Relaxed crystal structures

SrCuF4 (I4/mcm), relaxed in PBEsol:
{"group": "I4/mcm", "cell": {"a": 5.66, "c": 10.519}, "sites": [["Sr", "4a", 0, 0, 0.25], ["Cu", "4d", 0, 0.5, 0], ["F", "16l", 0.1695, 0.6695, 0.1249]]}
